Relaxed structures from a DFT study of the reaction Cl(g) + H* → HCl(g) (abstraction by a radical) at a surface Si atom that is rebonded to a step on H-covered Si(001)-2×1 with rebonded SB steps

They can include metastable forms and reference structures, such as a clean host or a free molecule. Learned potentials proposed many of the starting structures, and made any amorphous part.

A slab (ClH92Si204, net moment 1 μB), relaxed in r2SCAN+rVV10 with the first 128 atoms held:
297
Lattice="15.3748 0 0 0 30.7495 0 0 0 25" pbc="T T F"
H 1.922 0.789 6
H 5.766 0.789 6
H 9.609 0.789 6
H 13.453 0.789 6
H 1.922 3.055 6
H 5.766 3.055 6
H 9.609 3.055 6
H 13.453 3.055 6
H 1.922 4.633 6
H 5.766 4.633 6
H 9.609 4.633 6
H 13.453 4.633 6
H 1.922 6.899 6
H 5.766 6.899 6
H 9.609 6.899 6
H 13.453 6.899 6
H 1.922 8.476 6
H 5.766 8.476 6
H 9.609 8.476 6
H 13.453 8.476 6
H 1.922 10.742 6
H 5.766 10.742 6
H 9.609 10.742 6
H 13.453 10.742 6
H 1.922 12.32 6
H 5.766 12.32 6
H 9.609 12.32 6
H 13.453 12.32 6
H 1.922 14.586 6
H 5.766 14.586 6
H 9.609 14.586 6
H 13.453 14.586 6
H 1.922 16.164 6
H 5.766 16.164 6
H 9.609 16.164 6
H 13.453 16.164 6
H 1.922 18.43 6
H 5.766 18.43 6
H 9.609 18.43 6
H 13.453 18.43 6
H 1.922 20.007 6
H 5.766 20.007 6
H 9.609 20.007 6
H 13.453 20.007 6
H 1.922 22.273 6
H 5.766 22.273 6
H 9.609 22.273 6
H 13.453 22.273 6
H 1.922 23.851 6
H 5.766 23.851 6
H 9.609 23.851 6
H 13.453 23.851 6
H 1.922 26.117 6
H 5.766 26.117 6
H 9.609 26.117 6
H 13.453 26.117 6
H 1.922 27.695 6
H 5.766 27.695 6
H 9.609 27.695 6
H 13.453 27.695 6
H 1.922 29.961 6
H 5.766 29.961 6
H 9.609 29.961 6
H 13.453 29.961 6
Si 1.922 1.922 6.968
Si 5.766 1.922 6.968
Si 9.609 1.922 6.968
Si 13.453 1.922 6.968
Si 1.922 5.766 6.968
Si 5.766 5.766 6.968
Si 9.609 5.766 6.968
Si 13.453 5.766 6.968
Si 1.922 9.609 6.968
Si 5.766 9.609 6.968
Si 9.609 9.609 6.968
Si 13.453 9.609 6.968
Si 1.922 13.453 6.968
Si 5.766 13.453 6.968
Si 9.609 13.453 6.968
Si 13.453 13.453 6.968
Si 1.922 17.297 6.968
Si 5.766 17.297 6.968
Si 9.609 17.297 6.968
Si 13.453 17.297 6.968
Si 1.922 21.14 6.968
Si 5.766 21.14 6.968
Si 9.609 21.14 6.968
Si 13.453 21.14 6.968
Si 1.922 24.984 6.968
Si 5.766 24.984 6.968
Si 9.609 24.984 6.968
Si 13.453 24.984 6.968
Si 1.922 28.828 6.968
Si 5.766 28.828 6.968
Si 9.609 28.828 6.968
Si 13.453 28.828 6.968
Si 0 1.922 8.327
Si 3.844 1.922 8.327
Si 7.687 1.922 8.327
Si 11.531 1.922 8.327
Si 0 5.766 8.327
Si 3.844 5.766 8.327
Si 7.687 5.766 8.327
Si 11.531 5.766 8.327
Si 0 9.609 8.327
Si 3.844 9.609 8.327
Si 7.687 9.609 8.327
Si 11.531 9.609 8.327
Si 0 13.453 8.327
Si 3.844 13.453 8.327
Si 7.687 13.453 8.327
Si 11.531 13.453 8.327
Si 0 17.297 8.327
Si 3.844 17.297 8.327
Si 7.687 17.297 8.327
Si 11.531 17.297 8.327
Si 0 21.14 8.327
Si 3.844 21.14 8.327
Si 7.687 21.14 8.327
Si 11.531 21.14 8.327
Si 0 24.984 8.327
Si 3.844 24.984 8.327
Si 7.687 24.984 8.327
Si 11.531 24.984 8.327
Si 0 28.828 8.327
Si 3.844 28.828 8.327
Si 7.687 28.828 8.327
Si 11.531 28.828 8.327
Si -0.001 3.844 9.63
Si 3.844 3.844 9.63
Si 7.688 3.843 9.629
Si 11.531 3.843 9.629
Si 3.86 11.528 9.612
Si 7.663 11.512 9.63
Si 11.555 11.512 9.63
Si 15.358 11.528 9.612
Si 3.863 26.911 9.616
Si 7.668 26.911 9.615
Si 11.551 26.911 9.615
Si 15.355 26.911 9.616
Si 3.865 15.383 9.665
Si 7.661 15.379 9.67
Si 11.558 15.379 9.669
Si 15.353 15.383 9.665
Si 3.876 19.219 9.71
Si 7.654 19.219 9.711
Si 11.565 19.219 9.711
Si 15.342 19.219 9.71
Si 3.868 23.057 9.668
Si 7.662 23.057 9.669
Si 11.556 23.057 9.669
Si 15.35 23.057 9.668
Si 3.848 7.719 9.798
Si 7.688 7.723 9.796
Si 11.531 7.723 9.796
Si 15.37 7.719 9.798
Si -0.001 30.719 9.794
Si 3.845 30.719 9.794
Si 7.685 30.718 9.793
Si 11.533 30.718 9.793
Si 1.922 3.846 10.943
Si 5.766 3.847 10.944
Si 9.609 3.844 10.939
Si 13.452 3.847 10.944
Si 1.922 11.5 10.869
Si 9.609 11.509 10.877
Si 9.609 15.37 10.949
Si 1.922 26.941 10.869
Si 9.609 26.939 10.868
Si 5.755 11.59 10.96
Si 13.463 11.59 10.96
Si 1.922 15.385 10.952
Si 1.922 19.222 11.005
Si 9.609 19.215 11.003
Si 1.922 23.058 10.952
Si 9.609 23.055 10.951
Si 5.765 26.859 10.957
Si 13.453 26.859 10.958
Si 5.759 15.441 11.066
Si 13.459 15.441 11.066
Si 5.765 23.012 11.072
Si 13.453 23.012 11.072
Si 1.922 7.758 11.235
Si 9.609 7.776 11.232
Si 5.765 19.224 11.174
Si 13.454 19.224 11.174
Si 1.922 30.682 11.234
Si 5.764 30.661 11.243
Si 9.609 30.678 11.231
Si 13.454 30.661 11.243
Si 5.77 7.781 11.251
Si 13.448 7.781 11.251
Si 1.922 13.398 12.159
Si 9.609 13.387 12.183
Si 1.922 25.045 12.161
Si 9.609 25.042 12.161
Si 5.756 13.489 12.328
Si 13.462 13.489 12.328
Si 1.922 17.273 12.303
Si 9.609 17.265 12.302
Si 1.922 21.171 12.303
Si 9.609 21.167 12.303
Si 5.765 24.969 12.338
Si 13.453 24.969 12.338
Si 1.922 2.012 12.428
Si 5.765 2.004 12.422
Si 9.609 2.008 12.42
Si 13.453 2.004 12.422
Si 1.922 5.678 12.43
Si 5.772 5.685 12.432
Si 9.609 5.679 12.423
Si 13.447 5.685 12.432
Si 1.922 9.852 12.525
Si 1.922 28.59 12.525
Si 9.609 28.588 12.523
Si 5.764 9.894 12.559
Si 13.455 9.894 12.559
Si 5.764 17.28 12.555
Si 13.454 17.28 12.555
Si 5.765 21.169 12.555
Si 13.453 21.169 12.555
Si 5.765 28.56 12.558
Si 13.453 28.56 12.558
Si 9.609 9.553 13.01
Si 3.847 2.64 13.64
Si 7.687 2.635 13.633
Si 11.532 2.635 13.633
Si 15.372 2.64 13.64
Si 7.694 5.043 13.642
Si 11.524 5.043 13.642
Si 3.847 5.051 13.641
Si 15.371 5.051 13.641
Si 0.064 13.14 13.566
Si 3.78 13.14 13.566
Si 7.733 13.169 13.565
Si 11.486 13.169 13.565
Si 0.062 25.305 13.567
Si 3.781 25.305 13.567
Si 7.75 25.306 13.566
Si 11.469 25.306 13.566
Si 0.025 10.642 13.734
Si 3.819 10.642 13.734
Si 0.024 27.804 13.736
Si 3.82 27.804 13.736
Si 7.711 27.804 13.735
Si 11.507 27.804 13.735
Si 7.655 10.71 13.788
Si 11.563 10.71 13.788
Si 0.116 17.185 13.803
Si 3.727 17.185 13.803
Si 7.802 17.193 13.802
Si 11.416 17.193 13.802
Si 0.116 21.26 13.804
Si 3.728 21.26 13.804
Si 7.803 21.262 13.802
Si 11.416 21.262 13.802
Cl 9.609 8.109 14.644
Si 0.712 15.073 14.9
Si 3.132 15.073 14.9
Si 8.398 15.089 14.903
Si 10.821 15.089 14.903
Si 0.712 23.373 14.901
Si 3.132 23.373 14.901
Si 8.399 23.374 14.9
Si 10.819 23.374 14.9
H 3.846 2.113 15.037
H 7.688 2.102 15.028
H 11.53 2.102 15.028
H 15.373 2.113 15.037
H 7.691 5.546 15.046
H 11.528 5.546 15.046
H 0.001 5.575 15.04
H 3.843 5.575 15.04
Si 0.715 19.223 14.98
Si 3.129 19.223 14.98
Si 8.402 19.228 14.979
Si 10.816 19.228 14.979
H 0.038 10.154 15.144
H 3.806 10.154 15.144
H 0.039 28.294 15.145
H 3.804 28.294 15.145
H 7.728 28.294 15.145
H 11.491 28.294 15.145
H 7.527 10.306 15.218
H 11.692 10.306 15.218
H 0.226 15.072 16.313
H 3.618 15.072 16.313
H 7.914 15.083 16.317
H 11.304 15.083 16.317
H 0.227 23.37 16.314
H 3.617 23.37 16.314
H 7.914 23.369 16.313
H 11.305 23.369 16.313
H 0.221 19.221 16.39
H 3.623 19.221 16.39
H 7.908 19.222 16.388
H 11.311 19.222 16.388

A slab (ClH92Si204, net moment 1 μB), relaxed in r2SCAN+rVV10 with the first 128 atoms held:
297
Lattice="15.3748 0 0 0 30.7495 0 0 0 25" pbc="T T F"
H 1.922 0.789 6
H 5.766 0.789 6
H 9.609 0.789 6
H 13.453 0.789 6
H 1.922 3.055 6
H 5.766 3.055 6
H 9.609 3.055 6
H 13.453 3.055 6
H 1.922 4.633 6
H 5.766 4.633 6
H 9.609 4.633 6
H 13.453 4.633 6
H 1.922 6.899 6
H 5.766 6.899 6
H 9.609 6.899 6
H 13.453 6.899 6
H 1.922 8.476 6
H 5.766 8.476 6
H 9.609 8.476 6
H 13.453 8.476 6
H 1.922 10.742 6
H 5.766 10.742 6
H 9.609 10.742 6
H 13.453 10.742 6
H 1.922 12.32 6
H 5.766 12.32 6
H 9.609 12.32 6
H 13.453 12.32 6
H 1.922 14.586 6
H 5.766 14.586 6
H 9.609 14.586 6
H 13.453 14.586 6
H 1.922 16.164 6
H 5.766 16.164 6
H 9.609 16.164 6
H 13.453 16.164 6
H 1.922 18.43 6
H 5.766 18.43 6
H 9.609 18.43 6
H 13.453 18.43 6
H 1.922 20.007 6
H 5.766 20.007 6
H 9.609 20.007 6
H 13.453 20.007 6
H 1.922 22.273 6
H 5.766 22.273 6
H 9.609 22.273 6
H 13.453 22.273 6
H 1.922 23.851 6
H 5.766 23.851 6
H 9.609 23.851 6
H 13.453 23.851 6
H 1.922 26.117 6
H 5.766 26.117 6
H 9.609 26.117 6
H 13.453 26.117 6
H 1.922 27.695 6
H 5.766 27.695 6
H 9.609 27.695 6
H 13.453 27.695 6
H 1.922 29.961 6
H 5.766 29.961 6
H 9.609 29.961 6
H 13.453 29.961 6
Si 1.922 1.922 6.968
Si 5.766 1.922 6.968
Si 9.609 1.922 6.968
Si 13.453 1.922 6.968
Si 1.922 5.766 6.968
Si 5.766 5.766 6.968
Si 9.609 5.766 6.968
Si 13.453 5.766 6.968
Si 1.922 9.609 6.968
Si 5.766 9.609 6.968
Si 9.609 9.609 6.968
Si 13.453 9.609 6.968
Si 1.922 13.453 6.968
Si 5.766 13.453 6.968
Si 9.609 13.453 6.968
Si 13.453 13.453 6.968
Si 1.922 17.297 6.968
Si 5.766 17.297 6.968
Si 9.609 17.297 6.968
Si 13.453 17.297 6.968
Si 1.922 21.14 6.968
Si 5.766 21.14 6.968
Si 9.609 21.14 6.968
Si 13.453 21.14 6.968
Si 1.922 24.984 6.968
Si 5.766 24.984 6.968
Si 9.609 24.984 6.968
Si 13.453 24.984 6.968
Si 1.922 28.828 6.968
Si 5.766 28.828 6.968
Si 9.609 28.828 6.968
Si 13.453 28.828 6.968
Si 0 1.922 8.327
Si 3.844 1.922 8.327
Si 7.687 1.922 8.327
Si 11.531 1.922 8.327
Si 0 5.766 8.327
Si 3.844 5.766 8.327
Si 7.687 5.766 8.327
Si 11.531 5.766 8.327
Si 0 9.609 8.327
Si 3.844 9.609 8.327
Si 7.687 9.609 8.327
Si 11.531 9.609 8.327
Si 0 13.453 8.327
Si 3.844 13.453 8.327
Si 7.687 13.453 8.327
Si 11.531 13.453 8.327
Si 0 17.297 8.327
Si 3.844 17.297 8.327
Si 7.687 17.297 8.327
Si 11.531 17.297 8.327
Si 0 21.14 8.327
Si 3.844 21.14 8.327
Si 7.687 21.14 8.327
Si 11.531 21.14 8.327
Si 0 24.984 8.327
Si 3.844 24.984 8.327
Si 7.687 24.984 8.327
Si 11.531 24.984 8.327
Si 0 28.828 8.327
Si 3.844 28.828 8.327
Si 7.687 28.828 8.327
Si 11.531 28.828 8.327
Si 0.002 3.842 9.629
Si 3.845 3.843 9.629
Si 7.687 3.843 9.629
Si 11.532 3.842 9.629
Si 0.004 11.524 9.605
Si 3.885 11.527 9.618
Si 7.697 11.535 9.63
Si 11.551 11.528 9.625
Si 3.859 26.911 9.614
Si 7.663 26.912 9.613
Si 11.549 26.912 9.614
Si 15.353 26.911 9.615
Si 3.872 15.379 9.674
Si 7.689 15.374 9.695
Si 11.55 15.376 9.684
Si 15.335 15.378 9.687
Si 3.859 19.224 9.705
Si 7.639 19.227 9.702
Si 11.553 19.221 9.713
Si 15.328 19.22 9.714
Si 3.86 23.059 9.666
Si 7.653 23.061 9.663
Si 11.552 23.059 9.666
Si 15.345 23.059 9.668
Si 0.023 7.702 9.77
Si 3.853 7.715 9.792
Si 7.674 7.705 9.775
Si 11.536 7.708 9.782
Si 3.844 30.72 9.792
Si 7.684 30.721 9.792
Si 11.533 30.72 9.792
Si 15.373 30.72 9.793
Si 1.924 3.84 10.944
Si 5.766 3.844 10.944
Si 9.609 3.834 10.941
Si 13.455 3.825 10.941
Si 1.941 11.492 10.867
Si 9.629 11.527 10.925
Si 13.478 11.536 10.934
Si 9.599 23.079 10.939
Si 1.918 26.941 10.868
Si 9.605 26.954 10.862
Si 5.79 11.589 10.966
Si 1.918 15.377 10.957
Si 9.636 15.366 11.023
Si 1.907 19.219 11.008
Si 9.588 19.248 10.995
Si 1.915 23.058 10.953
Si 5.76 26.867 10.954
Si 13.451 26.861 10.955
Si 5.774 15.435 11.081
Si 13.429 15.404 11.113
Si 5.755 23.025 11.066
Si 13.448 23.017 11.071
Si 1.933 7.748 11.228
Si 9.59 7.717 11.194
Si 13.488 7.716 11.192
Si 5.77 7.775 11.243
Si 5.744 19.246 11.157
Si 13.437 19.22 11.185
Si 1.922 30.678 11.232
Si 5.763 30.663 11.241
Si 9.607 30.685 11.228
Si 13.454 30.659 11.241
Si 1.943 13.385 12.162
Si 1.915 25.046 12.161
Si 9.601 25.062 12.154
Si 9.651 13.402 12.319
Si 13.497 13.406 12.349
Si 1.9 17.268 12.306
Si 9.569 17.316 12.302
Si 1.908 21.17 12.305
Si 9.591 21.205 12.296
Si 5.757 24.98 12.335
Si 13.444 24.975 12.339
Si 1.924 2.006 12.428
Si 5.766 2.004 12.425
Si 9.609 2.007 12.429
Si 13.455 1.995 12.429
Si 1.925 5.672 12.428
Si 5.767 5.683 12.426
Si 9.607 5.664 12.42
Si 13.461 5.661 12.416
Si 5.798 13.477 12.355
Si 1.947 9.836 12.517
Si 9.577 9.769 12.47
Si 13.528 9.769 12.47
Si 5.729 17.309 12.529
Si 5.75 21.188 12.548
Si 1.918 28.59 12.524
Si 9.603 28.605 12.514
Si 5.783 9.879 12.559
Si 13.43 17.275 12.587
Si 13.436 21.182 12.56
Si 5.759 28.568 12.555
Si 13.453 28.566 12.552
Si 11.577 12.726 13.531
Si 0.002 2.631 13.642
Si 3.847 2.636 13.642
Si 7.686 2.635 13.641
Si 11.533 2.637 13.64
Si 0.003 5.041 13.641
Si 3.848 5.047 13.642
Si 7.687 5.045 13.641
Si 11.534 5.049 13.632
Si 11.554 10.332 13.607
Si 0.097 13.093 13.578
Si 3.803 13.134 13.568
Si 0.055 25.308 13.566
Si 3.774 25.309 13.567
Si 7.74 25.334 13.558
Si 11.459 25.35 13.561
Si 0.04 10.586 13.72
Si 3.838 10.632 13.735
Si 7.753 13.144 13.654
Si 0.019 27.807 13.735
Si 3.816 27.807 13.735
Si 7.707 27.823 13.728
Si 11.502 27.832 13.725
Si 7.729 10.611 13.75
Si 0.102 17.175 13.819
Si 3.71 17.19 13.797
Si 7.745 17.273 13.787
Si 11.358 17.414 13.806
Si 0.102 21.261 13.806
Si 3.715 21.264 13.801
Si 7.782 21.318 13.794
Si 11.394 21.376 13.795
Si 0.713 15.051 14.904
Si 3.135 15.068 14.896
Si 0.703 23.375 14.902
Si 3.123 23.376 14.9
Si 8.382 23.422 14.9
Si 10.8 23.454 14.9
H 0.004 2.104 15.04
H 3.847 2.11 15.039
H 7.686 2.108 15.039
H 11.531 2.117 15.039
H 3.845 5.575 15.039
H 7.694 5.575 15.037
H 11.536 5.581 15.027
H 15.37 5.572 15.036
H 11.551 9.904 15.036
Si 8.211 15.219 14.957
Si 0.705 19.222 14.985
Si 3.119 19.225 14.979
Si 8.366 19.3 14.977
Si 10.772 19.398 14.978
H 0.033 10.079 15.123
H 3.816 10.138 15.144
H 7.749 10.083 15.146
H 0.034 28.3 15.144
H 3.8 28.3 15.144
H 7.725 28.314 15.137
H 11.486 28.324 15.134
Si 10.444 15.866 15.284
Cl 11.687 13.235 15.585
H 0.234 15.043 16.319
H 3.619 15.075 16.309
H 7.565 15.223 16.304
H 0.219 23.376 16.315
H 3.609 23.372 16.313
H 7.885 23.414 16.308
H 11.298 23.427 16.308
H 0.214 19.225 16.396
H 3.616 19.221 16.387
H 7.853 19.285 16.379
H 11.294 19.33 16.376
H 10.913 15.924 16.694

A slab (H91Si204, net moment 1 μB), relaxed in r2SCAN+rVV10 with the first 128 atoms held:
295
Lattice="15.3748 0 0 0 30.7495 0 0 0 25" pbc="T T F"
H 1.922 0.789 6
H 5.766 0.789 6
H 9.609 0.789 6
H 13.453 0.789 6
H 1.922 3.055 6
H 5.766 3.055 6
H 9.609 3.055 6
H 13.453 3.055 6
H 1.922 4.633 6
H 5.766 4.633 6
H 9.609 4.633 6
H 13.453 4.633 6
H 1.922 6.899 6
H 5.766 6.899 6
H 9.609 6.899 6
H 13.453 6.899 6
H 1.922 8.476 6
H 5.766 8.476 6
H 9.609 8.476 6
H 13.453 8.476 6
H 1.922 10.742 6
H 5.766 10.742 6
H 9.609 10.742 6
H 13.453 10.742 6
H 1.922 12.32 6
H 5.766 12.32 6
H 9.609 12.32 6
H 13.453 12.32 6
H 1.922 14.586 6
H 5.766 14.586 6
H 9.609 14.586 6
H 13.453 14.586 6
H 1.922 16.164 6
H 5.766 16.164 6
H 9.609 16.164 6
H 13.453 16.164 6
H 1.922 18.43 6
H 5.766 18.43 6
H 9.609 18.43 6
H 13.453 18.43 6
H 1.922 20.007 6
H 5.766 20.007 6
H 9.609 20.007 6
H 13.453 20.007 6
H 1.922 22.273 6
H 5.766 22.273 6
H 9.609 22.273 6
H 13.453 22.273 6
H 1.922 23.851 6
H 5.766 23.851 6
H 9.609 23.851 6
H 13.453 23.851 6
H 1.922 26.117 6
H 5.766 26.117 6
H 9.609 26.117 6
H 13.453 26.117 6
H 1.922 27.695 6
H 5.766 27.695 6
H 9.609 27.695 6
H 13.453 27.695 6
H 1.922 29.961 6
H 5.766 29.961 6
H 9.609 29.961 6
H 13.453 29.961 6
Si 1.922 1.922 6.968
Si 5.766 1.922 6.968
Si 9.609 1.922 6.968
Si 13.453 1.922 6.968
Si 1.922 5.766 6.968
Si 5.766 5.766 6.968
Si 9.609 5.766 6.968
Si 13.453 5.766 6.968
Si 1.922 9.609 6.968
Si 5.766 9.609 6.968
Si 9.609 9.609 6.968
Si 13.453 9.609 6.968
Si 1.922 13.453 6.968
Si 5.766 13.453 6.968
Si 9.609 13.453 6.968
Si 13.453 13.453 6.968
Si 1.922 17.297 6.968
Si 5.766 17.297 6.968
Si 9.609 17.297 6.968
Si 13.453 17.297 6.968
Si 1.922 21.14 6.968
Si 5.766 21.14 6.968
Si 9.609 21.14 6.968
Si 13.453 21.14 6.968
Si 1.922 24.984 6.968
Si 5.766 24.984 6.968
Si 9.609 24.984 6.968
Si 13.453 24.984 6.968
Si 1.922 28.828 6.968
Si 5.766 28.828 6.968
Si 9.609 28.828 6.968
Si 13.453 28.828 6.968
Si 0 1.922 8.327
Si 3.844 1.922 8.327
Si 7.687 1.922 8.327
Si 11.531 1.922 8.327
Si 0 5.766 8.327
Si 3.844 5.766 8.327
Si 7.687 5.766 8.327
Si 11.531 5.766 8.327
Si 0 9.609 8.327
Si 3.844 9.609 8.327
Si 7.687 9.609 8.327
Si 11.531 9.609 8.327
Si 0 13.453 8.327
Si 3.844 13.453 8.327
Si 7.687 13.453 8.327
Si 11.531 13.453 8.327
Si 0 17.297 8.327
Si 3.844 17.297 8.327
Si 7.687 17.297 8.327
Si 11.531 17.297 8.327
Si 0 21.14 8.327
Si 3.844 21.14 8.327
Si 7.687 21.14 8.327
Si 11.531 21.14 8.327
Si 0 24.984 8.327
Si 3.844 24.984 8.327
Si 7.687 24.984 8.327
Si 11.531 24.984 8.327
Si 0 28.828 8.327
Si 3.844 28.828 8.327
Si 7.687 28.828 8.327
Si 11.531 28.828 8.327
Si 0 3.844 9.63
Si 3.844 3.844 9.63
Si 7.688 3.844 9.63
Si 11.531 3.844 9.63
Si 3.863 11.526 9.616
Si 7.668 11.525 9.618
Si 11.551 11.526 9.616
Si 15.355 11.527 9.615
Si 3.863 26.911 9.616
Si 7.668 26.911 9.616
Si 11.551 26.911 9.616
Si 15.355 26.911 9.616
Si 3.868 15.381 9.668
Si 7.662 15.38 9.669
Si 11.557 15.381 9.668
Si 15.35 15.38 9.669
Si 3.877 19.219 9.711
Si 7.655 19.218 9.711
Si 11.564 19.219 9.71
Si 15.342 19.218 9.711
Si 3.869 23.057 9.669
Si 7.663 23.057 9.669
Si 11.556 23.057 9.669
Si 15.35 23.057 9.669
Si 3.845 7.718 9.794
Si 7.685 7.718 9.794
Si 11.533 7.718 9.794
Si 15.373 7.718 9.794
Si 3.846 30.719 9.794
Si 7.685 30.719 9.795
Si 11.533 30.719 9.794
Si 15.373 30.719 9.794
Si 1.922 3.843 10.944
Si 5.766 3.843 10.944
Si 9.609 3.843 10.944
Si 13.453 3.844 10.944
Si 1.921 11.497 10.868
Si 9.608 11.495 10.872
Si 1.922 26.94 10.869
Si 9.609 26.94 10.869
Si 5.767 11.578 10.962
Si 13.453 11.58 10.957
Si 1.922 15.381 10.953
Si 9.61 15.383 10.952
Si 1.922 19.218 11.006
Si 9.61 19.219 11.006
Si 1.922 23.056 10.953
Si 9.609 23.056 10.953
Si 5.766 26.857 10.958
Si 13.453 26.857 10.958
Si 5.764 15.429 11.072
Si 13.453 15.428 11.073
Si 5.766 23.009 11.073
Si 13.453 23.009 11.073
Si 1.921 7.758 11.234
Si 5.765 7.775 11.243
Si 9.609 7.755 11.233
Si 13.453 7.778 11.245
Si 5.766 19.219 11.174
Si 13.453 19.219 11.174
Si 1.922 30.679 11.234
Si 5.765 30.659 11.245
Si 9.609 30.679 11.234
Si 13.453 30.659 11.245
Si 1.921 13.393 12.161
Si 9.616 13.396 12.16
Si 1.922 25.043 12.161
Si 9.609 25.043 12.161
Si 5.759 13.472 12.338
Si 13.453 13.47 12.338
Si 1.922 17.269 12.304
Si 9.61 17.27 12.304
Si 1.922 21.168 12.304
Si 9.61 21.168 12.304
Si 5.766 24.967 12.338
Si 13.453 24.967 12.338
Si 1.922 2.009 12.428
Si 5.766 2.003 12.426
Si 9.609 2.009 12.428
Si 13.453 2.003 12.426
Si 1.922 5.678 12.428
Si 5.766 5.682 12.426
Si 9.609 5.676 12.428
Si 13.453 5.684 12.426
Si 1.92 9.849 12.524
Si 9.61 9.84 12.529
Si 1.922 28.588 12.525
Si 9.609 28.588 12.525
Si 5.763 9.87 12.562
Si 13.453 9.88 12.558
Si 5.765 17.273 12.556
Si 13.453 17.273 12.555
Si 5.766 21.165 12.556
Si 13.453 21.165 12.555
Si 5.766 28.557 12.559
Si 13.453 28.557 12.559
Si 3.845 2.638 13.641
Si 7.686 2.638 13.641
Si 11.533 2.638 13.641
Si 15.373 2.638 13.641
Si 3.845 5.049 13.641
Si 7.686 5.049 13.642
Si 11.533 5.049 13.641
Si 15.373 5.049 13.641
Si 0.062 13.134 13.566
Si 3.778 13.132 13.569
Si 11.471 13.133 13.569
Si 7.75 13.151 13.559
Si 0.063 25.303 13.567
Si 3.782 25.303 13.567
Si 7.75 25.303 13.567
Si 11.469 25.303 13.567
Si 0.023 10.635 13.735
Si 3.817 10.632 13.736
Si 11.509 10.633 13.737
Si 7.71 10.654 13.7
Si 0.024 27.802 13.736
Si 3.82 27.802 13.736
Si 7.711 27.802 13.736
Si 11.507 27.802 13.736
Si 0.116 17.181 13.803
Si 3.728 17.18 13.804
Si 7.804 17.184 13.803
Si 11.416 17.181 13.803
Si 0.116 21.256 13.803
Si 3.728 21.256 13.803
Si 7.803 21.257 13.803
Si 11.416 21.257 13.803
Si 0.711 15.067 14.9
Si 3.131 15.067 14.901
Si 8.4 15.073 14.901
Si 10.821 15.069 14.901
Si 0.712 23.37 14.9
Si 3.132 23.37 14.9
Si 8.399 23.37 14.9
Si 10.82 23.37 14.9
H -0.001 2.112 15.039
H 3.844 2.112 15.039
H 7.686 2.111 15.039
H 11.532 2.111 15.039
H -0.001 5.575 15.039
H 3.844 5.575 15.039
H 7.687 5.575 15.039
H 11.532 5.575 15.039
Si 0.715 19.219 14.98
Si 3.129 19.218 14.98
Si 8.403 19.22 14.98
Si 10.817 19.219 14.98
H 0.039 10.144 15.145
H 3.799 10.143 15.146
H 11.497 10.143 15.147
H 0.039 28.293 15.146
H 3.804 28.293 15.146
H 7.727 28.293 15.146
H 11.492 28.293 15.146
H 0.226 15.068 16.313
H 3.615 15.068 16.314
H 7.913 15.07 16.314
H 11.305 15.07 16.314
H 0.227 23.369 16.313
H 3.617 23.369 16.314
H 7.915 23.369 16.313
H 11.304 23.37 16.313
H 0.221 19.219 16.39
H 3.622 19.218 16.39
H 7.909 19.219 16.39
H 11.31 19.22 16.39
